Relaxed point defects in CaLiAs (Pnma)

Each is one defect in a periodic cell, named by the atoms that it adds and removes. Nearby atoms may have rearranged, and its site needn't be the most stable one. Unless it was free, the lattice is the bulk crystal's, which may come from another functional.

One interstitial H atom (As16Ca16HLi16, charge +1), loosely relaxed in HSE06:
49
Lattice="-7.1995 0 7.8473 -7.1995 0 -7.8473 -7.1995 -8.5927 0" pbc="T T T"
Li -13.345 -7.51 -7.343
Ca -10.885 -5.317 -6.316
Ca -7.326 -1.176 -5.511
H -13.995 -7.514 -4.735
As -12.424 -7.514 -4.689
As -12.458 -3.216 -4.727
Li -9.742 -3.225 -4.462
Li -11.866 -1.064 -3.383
Li -11.883 -5.322 -3.349
Li -4.681 -1.106 -3.35
As -9.175 -5.39 -3.145
As -9.13 -1.075 -3.128
Ca -14.319 -3.223 -2.376
Ca -7.117 -3.228 -2.377
Ca -14.352 -7.523 -2.273
Ca -17.915 -7.514 -1.561
Ca -10.711 -3.216 -1.56
Ca -10.693 -7.513 -1.535
As -12.751 -5.377 -0.797
As -5.554 -5.365 -0.801
As -12.754 -1.073 -0.8
As -5.551 -1.061 -0.796
Li -8.279 -5.385 -0.557
Li -15.485 -5.362 -0.539
Li -8.287 -1.095 -0.539
Li -13.317 -3.23 0.519
Li -6.117 -3.2 0.52
Li -13.312 -7.51 0.575
As -16.089 -7.52 0.811
As -8.826 -7.52 0.82
As -16.062 -3.222 0.788
As -8.863 -3.225 0.784
Ca -10.887 -1.132 1.531
Ca -10.894 -5.382 1.557
Ca -3.694 -1.068 1.558
Ca -7.327 -5.259 2.338
Ca -14.48 -5.345 2.364
Ca -7.277 -1.091 2.363
As -12.461 -7.515 3.125
As -12.457 -3.221 3.118
Li -16.658 -7.527 3.362
Li -9.701 -7.525 3.381
Li -9.744 -3.234 3.385
Li -11.865 -5.364 4.464
As -9.13 -5.373 4.722
As -9.176 -1.061 4.701
Ca -14.293 -7.523 5.479
Ca -10.711 -3.22 6.29
Li -8.28 -1.073 7.291

One interstitial H atom (As16Ca16HLi16, atomic moments summing to 0.5 μB), relaxed in HSE06:
49
Lattice="-7.1995 0 7.8473 -7.1995 0 -7.8473 -7.1995 -8.5927 0" pbc="T T T"
Li -13.338 -7.522 -7.31
Ca -10.886 -5.388 -6.287
Ca -7.298 -1.095 -5.48
As -12.466 -7.53 -4.735
As -12.481 -3.222 -4.726
Li -9.731 -3.232 -4.466
Li -11.885 -5.376 -3.384
Li -11.882 -1.055 -3.385
Li -4.669 -1.064 -3.384
As -9.157 -5.376 -3.128
As -9.157 -1.076 -3.126
Ca -14.319 -7.533 -2.384
Ca -14.321 -3.226 -2.345
Ca -7.123 -3.228 -2.347
Ca -10.736 -3.218 -1.576
Ca -17.91 -7.517 -1.55
Ca -10.711 -7.514 -1.549
As -12.766 -5.4 -0.838
As -5.558 -5.365 -0.787
As -5.558 -1.079 -0.784
As -12.768 -1.041 -0.837
Li -15.466 -5.387 -0.542
Li -8.274 -5.403 -0.548
Li -8.274 -1.063 -0.549
Li -13.338 -7.504 0.537
Li -13.112 -3.215 0.537
H -10.945 -3.227 0.639
Li -6.011 -3.215 0.564
As -16.065 -7.529 0.806
As -8.87 -7.516 0.81
As -16.059 -3.226 0.798
As -8.804 -3.227 0.794
Ca -10.92 -5.336 1.52
Ca -10.914 -1.115 1.525
Ca -3.683 -1.065 1.561
Ca -7.298 -5.4 2.383
Ca -14.498 -5.343 2.367
Ca -7.297 -1.041 2.382
As -12.461 -7.502 3.112
As -12.464 -3.219 3.181
Li -16.948 -7.547 3.376
Li -9.749 -7.506 3.375
Li -9.723 -3.231 3.418
Li -11.868 -5.363 4.465
As -9.152 -5.374 4.734
As -9.151 -1.075 4.731
Ca -14.315 -7.515 5.462
Ca -10.706 -3.219 6.291
Li -8.267 -1.073 7.306

One interstitial H atom (As16Ca16HLi16, charge -1), relaxed in HSE06:
49
Lattice="-7.1995 0 7.8473 -7.1995 0 -7.8473 -7.1995 -8.5927 0" pbc="T T T"
Li -13.328 -7.528 -7.31
Ca -10.883 -5.387 -6.285
Ca -7.294 -1.092 -5.464
As -12.459 -7.54 -4.75
As -12.431 -3.224 -4.705
Li -9.75 -3.23 -4.418
Li -11.867 -5.373 -3.377
Li -11.859 -1.064 -3.379
Li -4.651 -1.056 -3.39
As -9.145 -5.385 -3.117
As -9.147 -1.065 -3.111
Ca -14.307 -7.539 -2.394
Ca -14.299 -3.224 -2.364
Ca -7.121 -3.224 -2.287
Ca -17.905 -7.524 -1.543
Ca -10.703 -7.51 -1.544
Ca -10.729 -3.222 -1.451
As -12.798 -5.436 -0.884
As -12.802 -1.005 -0.88
As -5.512 -5.385 -0.796
As -5.511 -1.064 -0.787
Li -15.466 -5.39 -0.545
Li -8.237 -5.4 -0.527
Li -8.236 -1.062 -0.529
Li -13.326 -7.507 0.538
Li -13.163 -3.214 0.502
H -11.433 -3.232 0.557
Li -6.038 -3.218 0.576
As -16.065 -7.537 0.809
As -8.871 -7.504 0.816
As -16.055 -3.224 0.81
As -8.635 -3.226 0.809
Ca -10.931 -5.179 1.457
Ca -10.919 -1.272 1.46
Ca -3.68 -1.063 1.562
Ca -7.277 -5.372 2.374
Ca -14.495 -5.346 2.381
Ca -7.272 -1.072 2.372
As -12.45 -7.492 3.096
As -12.49 -3.22 3.254
Li -16.961 -7.581 3.351
Li -9.766 -7.466 3.352
Li -9.686 -3.231 3.414
Li -11.849 -5.372 4.463
As -9.133 -5.367 4.74
As -9.132 -1.078 4.732
Ca -14.3 -7.505 5.446
Ca -10.714 -3.22 6.291
Li -8.266 -1.064 7.304
